Relaxed structures from a DFT study of GaEt3 adsorbed on Si(100)-(2×1), with one H on each dimer atom

They can include metastable forms and reference structures, such as a clean host or a free molecule. Learned potentials proposed many of the starting structures, and made any amorphous part.

A slab (C6GaH39Si56), relaxed in r2SCAN+rVV10 with the first 32 atoms held:
102
Lattice="10.8715 0 0 0 10.8715 0 0 0 31" pbc="T T F"
H 0.806 0.806 5.006
H 6.239 0.804 5
H 1.912 1.912 5.006
H 7.35 1.914 5
H 3.524 3.524 5.006
H 8.957 3.522 5
H 4.63 4.63 5.006
H 10.068 4.632 5
H 0.804 6.239 5
H 6.242 6.242 5.006
H 7.348 7.348 5.006
H 1.914 7.35 5
H 3.522 8.957 5
H 8.959 8.959 5.006
H 4.632 10.068 5
H 10.066 10.066 5.006
Si 0 0 5.928
Si 5.436 0 5.928
Si 2.718 2.718 5.928
Si 8.154 2.718 5.928
Si 0 5.436 5.928
Si 5.436 5.436 5.928
Si 2.718 8.154 5.928
Si 8.154 8.154 5.928
Si 4.077 1.359 7.287
Si 9.513 1.359 7.287
Si 1.359 4.077 7.287
Si 6.795 4.077 7.287
Si 4.077 6.795 7.287
Si 9.513 6.795 7.287
Si 1.359 9.513 7.287
Si 6.795 9.513 7.287
Si 8.133 0.023 8.644
Si 5.46 2.696 8.643
Si 10.849 2.74 8.644
Si 8.178 5.412 8.643
Si 2.694 5.461 8.643
Si 0.024 8.131 8.645
Si 5.412 8.177 8.642
Si 2.74 10.848 8.644
Si 1.359 1.358 9.919
Si 4.078 4.08 9.914
Si 6.793 6.794 9.915
Si 9.515 9.512 9.921
Si 6.798 1.361 10.083
Si 9.515 4.077 10.084
Si 1.358 6.795 10.086
Si 4.074 9.51 10.083
Si 0.002 -0.001 11.241
Si 2.718 2.723 11.227
Si 5.435 5.438 11.234
Si 8.15 8.153 11.23
Si 5.435 0 11.475
Si 8.158 2.721 11.486
Si 0.003 5.434 11.488
Si 2.719 8.149 11.49
Si 9.594 1.289 12.731
Si 4.004 1.437 12.708
Si 1.441 4 12.727
Si 6.721 4.156 12.723
Si 4.153 6.716 12.732
Si 9.425 6.861 12.723
Si 6.863 9.436 12.718
Si 1.295 9.592 12.736
Si 2.226 0.516 13.942
Si 0.519 2.212 13.947
Si 4.936 3.216 13.935
Si 3.237 4.917 13.945
Si 5.936 7.654 13.949
Si 10.337 8.679 13.902
Si 8.639 10.379 13.941
Si 7.634 5.947 13.953
H 2.635 0.151 15.328
H 0.152 2.587 15.339
H 5.312 2.832 15.329
H 2.879 5.276 15.344
H 8.005 5.567 15.347
H 5.562 8.044 15.34
H 10.673 8.282 15.316
H 8.269 10.73 15.343
H 10.732 5.514 15.478
H 2.439 7.64 15.671
H 10.84 0.124 16.178
C 10.783 5.229 16.536
H 10.151 4.343 16.655
H 0.941 4.917 16.726
C 2.388 8.032 16.695
H 2.791 9.047 16.652
Ga 0.481 8.071 17.248
C 0.101 0.142 17.265
H 9.296 6.598 17.317
H 4.276 7.086 17.293
H 1.167 0.301 17.446
C 10.359 6.371 17.454
H 10.442 1.027 17.631
C 3.236 7.162 17.628
H 2.847 6.143 17.699
H 9.396 9.608 17.754
C 10.475 9.719 17.902
H 10.454 6.062 18.502
H 3.258 7.566 18.643
H 10.619 9.756 18.989

A slab (C6GaH39Si56), relaxed in r2SCAN+rVV10 with the first 32 atoms held:
102
Lattice="10.8715 0 0 0 10.8715 0 0 0 31" pbc="T T F"
H 0.806 0.806 5.006
H 6.239 0.804 5
H 1.912 1.912 5.006
H 7.35 1.914 5
H 3.524 3.524 5.006
H 8.957 3.522 5
H 4.63 4.63 5.006
H 10.068 4.632 5
H 0.804 6.239 5
H 6.242 6.242 5.006
H 7.348 7.348 5.006
H 1.914 7.35 5
H 3.522 8.957 5
H 8.959 8.959 5.006
H 4.632 10.068 5
H 10.066 10.066 5.006
Si 0 0 5.928
Si 5.436 0 5.928
Si 2.718 2.718 5.928
Si 8.154 2.718 5.928
Si 0 5.436 5.928
Si 5.436 5.436 5.928
Si 2.718 8.154 5.928
Si 8.154 8.154 5.928
Si 4.077 1.359 7.287
Si 9.513 1.359 7.287
Si 1.359 4.077 7.287
Si 6.795 4.077 7.287
Si 4.077 6.795 7.287
Si 9.513 6.795 7.287
Si 1.359 9.513 7.287
Si 6.795 9.513 7.287
Si 8.13 0.024 8.644
Si 5.459 2.693 8.642
Si 10.849 2.741 8.645
Si 8.178 5.413 8.644
Si 2.695 5.459 8.643
Si 0.022 8.131 8.643
Si 5.413 8.178 8.644
Si 2.742 10.849 8.644
Si 1.361 1.359 9.92
Si 4.075 4.073 9.914
Si 6.796 6.796 9.918
Si 9.514 9.514 9.917
Si 6.794 1.359 10.085
Si 9.513 4.076 10.085
Si 1.358 6.796 10.082
Si 4.079 9.515 10.085
Si 2.72 2.717 11.237
Si 5.437 5.43 11.226
Si 8.156 8.156 11.235
Si 0.002 10.87 11.234
Si 5.434 0.005 11.49
Si 8.153 2.716 11.485
Si 0.002 5.436 11.485
Si 2.714 8.158 11.481
Si 9.59 1.281 12.724
Si 4 1.438 12.736
Si 1.437 4.003 12.726
Si 6.715 4.15 12.723
Si 4.142 6.71 12.708
Si 9.441 6.874 12.726
Si 6.88 9.45 12.728
Si 1.284 9.59 12.73
Si 2.204 0.513 13.947
Si 0.503 2.215 13.943
Si 3.224 4.93 13.949
Si 7.656 5.934 13.94
Si 5.951 7.631 13.889
Si 4.928 3.229 13.952
Si 10.373 8.656 13.954
Si 8.675 10.363 13.954
H 2.565 0.143 15.344
H 0.123 2.592 15.336
H 5.306 2.865 15.347
H 2.849 5.316 15.341
H 8.023 5.565 15.338
H 5.51 7.985 15.283
H 10.751 8.277 15.347
H 8.31 10.743 15.347
H 5.752 0.078 15.56
H 2.989 8.11 15.727
H 8.077 8.184 16.524
C 5.508 10.822 16.623
H 4.46 0.248 16.724
C 2.852 8.191 16.812
H 2.557 9.223 17.014
H 2.002 7.552 17.073
Ga 5.711 8.91 17.115
H 6.313 1.908 17.21
H 7.458 0.581 17.382
H 4.37 6.757 17.407
C 6.403 0.851 17.479
H 6.991 6.084 17.506
C 7.526 8.199 17.474
C 4.123 7.811 17.57
C 7.532 6.812 18.115
H 8.066 8.916 18.101
H 8.545 6.422 18.26
H 6.153 0.771 18.541
H 3.958 7.91 18.65
H 7.046 6.824 19.094

The free adsorbate (C6GaH15), relaxed in r2SCAN+rVV10:
22
C6GaH15
Ga -0.479 0.074 -0.089
C 2.34 -0.319 0.297
C 1.35 0.021 -0.828
H 3.371 -0.369 -0.066
H 2.32 0.427 1.095
H 2.117 -1.286 0.756
H 1.418 -0.731 -1.619
H 1.614 0.982 -1.277
C -0.856 -2.82 -0.585
C -1.486 -1.61 0.106
H 0.156 -3.008 -0.22
H -1.434 -3.735 -0.427
H -0.779 -2.669 -1.664
H -2.507 -1.445 -0.255
H -1.596 -1.797 1.181
C -0.348 3 0.355
C -1.226 1.77 0.585
H 0.633 2.886 0.822
H -0.171 3.172 -0.709
H -0.796 3.912 0.76
H -2.213 1.908 0.13
H -1.429 1.636 1.654
